Relaxed structures: PdCo2Sn4

Biaxial strain was applied to PdCo2Sn4 in the (100) plane. Positive strain is tensile. Indices refer to the conventional cell of the ordered crystal (C2/m). The atoms and the rest of the lattice relaxed, so that the only stress is the imposed one.

PdCo2Sn4 (C2/m), relaxed in PBEsol:
{"group": "C2/m", "cell": {"a": 12.48, "b": 4.09, "c": 5.145, "beta": 103.9}, "sites": [["Co", "4i", 0.2133, 0, 0.3339], ["Pd", "2a", 0, 0, 0], ["Sn", "4i", 0.0821, 0.5, 0.3365], ["Sn", "4i", 0.1811, 0, 0.8142]]}

PdCo2Sn4 (C2/m), relaxed in HSE06:
{"group": "C2/m", "cell": {"a": 12.532, "b": 4.089, "c": 5.128, "beta": 103.12}, "sites": [["Co", "4i", 0.2113, 0, 0.3327], ["Pd", "2a", 0, 0, 0], ["Sn", "4i", 0.0843, 0.5, 0.341], ["Sn", "4i", 0.183, 0, 0.8154]]}

PdCo2Sn4 (C2/m), relaxed in HISS:
{"group": "C2/m", "cell": {"a": 12.504, "b": 4.069, "c": 5.076, "beta": 102.75}, "sites": [["Co", "4i", 0.2101, 0, 0.3323], ["Pd", "2a", 0, 0, 0], ["Sn", "4i", 0.0854, 0.5, 0.344], ["Sn", "4i", 0.184, 0, 0.816]]}

PdCo2Sn4 (C2/m), -0.8% biaxial strain in the (100) plane, relaxed in r2SCAN:
{"group": "C2/m", "cell": {"a": 12.638, "b": 4.082, "c": 5.12, "beta": 103.2}, "sites": [["Co", "4i", 0.2119, 0, 0.3335], ["Pd", "2a", 0, 0, 0], ["Sn", "4i", 0.0832, 0.5, 0.3397], ["Sn", "4i", 0.1822, 0, 0.8162]]}

PdCo2Sn4 (C2/m), -0.8% biaxial strain in the (100) plane, relaxed in PBEsol:
{"group": "C2/m", "cell": {"a": 12.558, "b": 4.057, "c": 5.104, "beta": 103.53}, "sites": [["Co", "4i", 0.213, 0, 0.3338], ["Pd", "2a", 0, 0, 0], ["Sn", "4i", 0.0825, 0.5, 0.3375], ["Sn", "4i", 0.1808, 0, 0.8149]]}

PdCo2Sn4 (C2/m), -0.8% biaxial strain in the (100) plane, relaxed in HSE06:
{"group": "C2/m", "cell": {"a": 12.605, "b": 4.058, "c": 5.092, "beta": 102.76}, "sites": [["Co", "4i", 0.2105, 0, 0.3326], ["Pd", "2a", 0, 0, 0], ["Sn", "4i", 0.0846, 0.5, 0.3417], ["Sn", "4i", 0.1827, 0, 0.8159]]}

PdCo2Sn4 (C2/m), -0.8% biaxial strain in the (100) plane, relaxed in HISS:
{"group": "C2/m", "cell": {"a": 12.587, "b": 4.034, "c": 5.04, "beta": 102.35}, "sites": [["Co", "4i", 0.2092, 0, 0.3322], ["Pd", "2a", 0, 0, 0], ["Sn", "4i", 0.0857, 0.5, 0.3447], ["Sn", "4i", 0.1836, 0, 0.8165]]}

PdCo2Sn4 (C2/m), +0.8% biaxial strain in the (100) plane, relaxed in r2SCAN:
{"group": "C2/m", "cell": {"a": 12.489, "b": 4.147, "c": 5.203, "beta": 103.87}, "sites": [["Co", "4i", 0.2128, 0, 0.3338], ["Pd", "2a", 0, 0, 0], ["Sn", "4i", 0.0824, 0.5, 0.338], ["Sn", "4i", 0.183, 0, 0.8151]]}

PdCo2Sn4 (C2/m), +0.8% biaxial strain in the (100) plane, relaxed in PBEsol:
{"group": "C2/m", "cell": {"a": 12.405, "b": 4.123, "c": 5.186, "beta": 104.24}, "sites": [["Co", "4i", 0.2137, 0, 0.3341], ["Pd", "2a", 0, 0, 0], ["Sn", "4i", 0.0816, 0.5, 0.3355], ["Sn", "4i", 0.1814, 0, 0.8135]]}

PdCo2Sn4 (C2/m), +0.8% biaxial strain in the (100) plane, relaxed in HSE06:
{"group": "C2/m", "cell": {"a": 12.452, "b": 4.124, "c": 5.174, "beta": 103.51}, "sites": [["Co", "4i", 0.2121, 0, 0.3329], ["Pd", "2a", 0, 0, 0], ["Sn", "4i", 0.084, 0.5, 0.3401], ["Sn", "4i", 0.1833, 0, 0.8149]]}

PdCo2Sn4 (C2/m), +0.8% biaxial strain in the (100) plane, relaxed in HISS:
{"group": "C2/m", "cell": {"a": 12.426, "b": 4.099, "c": 5.121, "beta": 103.12}, "sites": [["Co", "4i", 0.2111, 0, 0.3325], ["Pd", "2a", 0, 0, 0], ["Sn", "4i", 0.0851, 0.5, 0.3433], ["Sn", "4i", 0.1843, 0, 0.8157]]}

PdCo2Sn4 (C2/m), +1.6% biaxial strain in the (100) plane, relaxed in r2SCAN:
{"group": "C2/m", "cell": {"a": 12.416, "b": 4.18, "c": 5.244, "beta": 104.17}, "sites": [["Co", "4i", 0.2132, 0, 0.3341], ["Pd", "2a", 0, 0, 0], ["Sn", "4i", 0.082, 0.5, 0.3371], ["Sn", "4i", 0.1833, 0, 0.8145]]}

PdCo2Sn4 (C2/m), +1.6% biaxial strain in the (100) plane, relaxed in PBEsol:
{"group": "C2/m", "cell": {"a": 12.33, "b": 4.155, "c": 5.227, "beta": 104.54}, "sites": [["Co", "4i", 0.214, 0, 0.3344], ["Pd", "2a", 0, 0, 0], ["Sn", "4i", 0.0811, 0.5, 0.3344], ["Sn", "4i", 0.1818, 0, 0.8129]]}

PdCo2Sn4 (C2/m), +1.6% biaxial strain in the (100) plane, relaxed in HSE06:
{"group": "C2/m", "cell": {"a": 12.383, "b": 4.156, "c": 5.215, "beta": 103.84}, "sites": [["Co", "4i", 0.2127, 0, 0.3332], ["Pd", "2a", 0, 0, 0], ["Sn", "4i", 0.0836, 0.5, 0.3392], ["Sn", "4i", 0.1835, 0, 0.8144]]}

PdCo2Sn4 (C2/m), +1.6% biaxial strain in the (100) plane, relaxed in HISS:
{"group": "C2/m", "cell": {"a": 12.357, "b": 4.131, "c": 5.162, "beta": 103.44}, "sites": [["Co", "4i", 0.2117, 0, 0.3328], ["Pd", "2a", 0, 0, 0], ["Sn", "4i", 0.0848, 0.5, 0.3425], ["Sn", "4i", 0.1846, 0, 0.8153]]}

PdCo2Sn4 (C2/m), +1.6% biaxial strain in the (100) plane, other dimensions held, relaxed in r2SCAN:
{"group": "C2/m", "cell": {"a": 12.574, "b": 4.18, "c": 5.244, "beta": 103.83}, "sites": [["Co", "4i", 0.2126, 0, 0.334], ["Pd", "2a", 0, 0, 0], ["Sn", "4i", 0.0829, 0.5, 0.3378], ["Sn", "4i", 0.1833, 0, 0.8155]]}

PdCo2Sn4 (C2/m), +1.6% biaxial strain in the (100) plane, other dimensions held, relaxed in PBEsol:
{"group": "C2/m", "cell": {"a": 12.491, "b": 4.155, "c": 5.227, "beta": 104.11}, "sites": [["Co", "4i", 0.2135, 0, 0.3344], ["Pd", "2a", 0, 0, 0], ["Sn", "4i", 0.0821, 0.5, 0.3351], ["Sn", "4i", 0.1818, 0, 0.814]]}

PdCo2Sn4 (C2/m), +1.6% biaxial strain in the (100) plane, other dimensions held, relaxed in HSE06:
{"group": "C2/m", "cell": {"a": 12.53, "b": 4.156, "c": 5.216, "beta": 103.36}, "sites": [["Co", "4i", 0.2118, 0, 0.3333], ["Pd", "2a", 0, 0, 0], ["Sn", "4i", 0.0844, 0.5, 0.34], ["Sn", "4i", 0.1837, 0, 0.8154]]}

PdCo2Sn4 (C2/m), +1.6% biaxial strain in the (100) plane, other dimensions held, relaxed in HISS:
{"group": "C2/m", "cell": {"a": 12.505, "b": 4.131, "c": 5.162, "beta": 103.03}, "sites": [["Co", "4i", 0.2108, 0, 0.3329], ["Pd", "2a", 0, 0, 0], ["Sn", "4i", 0.0855, 0.5, 0.3433], ["Sn", "4i", 0.1848, 0, 0.8162]]}
